Relaxed surfaces of ZrTiC (Imma)

Miller indices refer to the conventional cell with roughly a = 6.4 Å, b = 6.4 Å, c = 9.0 Å. A slab's termination, or an adsorbate's site, needn't be the most stable one. Unless it was free, the lattice is the bulk crystal's, which may come from another functional.

A (110) slab with Ti6Zr6 beyond the crystal's formula (C14Ti20Zr20), relaxed in r2SCAN:
54
Lattice="8.8515 0 0 0 9.1396 0 0 0 24.4268" pbc="T T F"
C 2.184 2.367 7.567
Zr 2.199 0.112 7.742
Zr 6.664 0.026 7.806
Zr 2.256 4.593 7.797
Zr 6.599 4.675 7.775
Ti 0.131 2.309 7.853
Ti 4.3 2.358 7.948
Ti 4.484 6.89 7.935
Ti 8.796 6.962 8.004
Ti 4.347 0.184 9.735
Ti 8.75 4.771 9.746
Zr 6.705 2.32 9.892
Zr 2.295 6.906 9.904
Zr 6.537 6.928 9.917
C 2.229 0.06 9.962
Zr 2.109 2.342 9.954
C 4.404 2.343 10.011
Ti 4.54 4.489 9.992
C 6.662 4.612 9.959
C 8.847 6.904 10.025
Ti 0.096 9.049 9.988
Ti 4.542 2.458 12.071
Ti 0.115 7.018 12.083
C 6.639 2.285 12.213
Zr 6.709 4.549 12.16
C 4.43 4.576 12.211
C 2.213 6.855 12.213
Zr 2.276 9.117 12.162
C 8.847 9.133 12.216
Zr 6.568 0.021 12.267
Zr 2.15 4.592 12.265
Ti 4.311 6.691 12.344
Ti 8.735 2.111 12.356
Ti 8.737 0.08 14.435
C 0.022 2.227 14.416
Ti 4.329 4.66 14.439
C 4.43 6.805 14.402
Zr 2.317 2.228 14.473
Zr 6.572 2.25 14.535
C 2.197 4.51 14.465
Zr 2.13 6.803 14.523
Zr 6.74 6.781 14.51
C 6.616 9.097 14.468
Ti 0.079 4.386 14.691
Ti 4.527 8.939 14.681
Ti 4.481 6.747 16.423
Ti 0.125 2.211 16.479
Ti 8.794 6.819 16.492
Ti 4.295 2.26 16.574
Zr 6.613 4.544 16.621
Zr 2.17 9.117 16.63
Zr 2.227 4.457 16.685
Zr 6.678 9.035 16.652
C 2.242 2.203 16.86

A (110) slab with Ti2Zr2 beyond the crystal's formula (C18Ti20Zr20), relaxed in r2SCAN:
58
Lattice="8.8515 0 0 0 9.1396 0 0 0 24.4268" pbc="T T F"
C 2.193 2.408 7.613
C 0.019 4.69 7.623
C 6.613 6.946 7.588
Zr 2.18 0.145 7.721
Zr 2.242 4.614 7.727
Zr 6.615 4.696 7.703
Zr 6.696 0.014 7.791
Ti 0.141 2.584 7.796
Ti 4.571 6.969 7.841
Ti 4.318 2.308 7.944
Ti 8.722 6.819 7.872
Ti 4.325 0.204 9.753
Ti 8.758 4.747 9.803
C 2.207 0.061 9.926
Zr 6.691 2.324 9.914
C 6.661 4.613 9.934
Zr 2.295 6.929 9.92
Zr 2.113 2.329 9.963
C 4.393 2.361 10.002
Ti 4.55 4.489 10.025
C 0.005 6.872 9.969
Zr 6.546 6.906 9.955
Ti 0.102 9.015 10.002
Ti 4.542 2.457 12.079
Ti 0.115 7.004 12.062
C 6.639 2.285 12.213
Zr 6.714 4.542 12.171
C 4.439 4.585 12.22
C 2.213 6.855 12.213
Zr 2.263 9.114 12.156
C 8.838 9.124 12.207
Zr 6.563 0.028 12.256
Ti 8.735 2.113 12.348
Zr 2.163 4.595 12.271
Ti 4.311 6.705 12.365
Ti 8.727 0.081 14.402
C 0.033 2.208 14.425
Ti 4.324 4.694 14.425
Zr 2.313 2.241 14.464
Zr 6.586 2.246 14.513
C 2.218 4.509 14.501
Zr 2.131 6.781 14.507
C 4.421 6.837 14.458
Zr 6.731 6.804 14.472
C 6.616 9.096 14.493
Ti 4.519 8.963 14.624
Ti 0.101 4.366 14.674
Ti 0.107 2.261 16.483
Ti 4.285 1.986 16.631
Zr 6.581 4.556 16.636
Ti 8.707 6.741 16.586
Ti 4.555 6.891 16.555
Zr 2.246 4.425 16.706
Zr 6.663 9.014 16.724
Zr 2.184 9.096 16.7
C 2.232 2.162 16.814
C 6.664 6.764 16.839
C 4.406 9.019 16.804
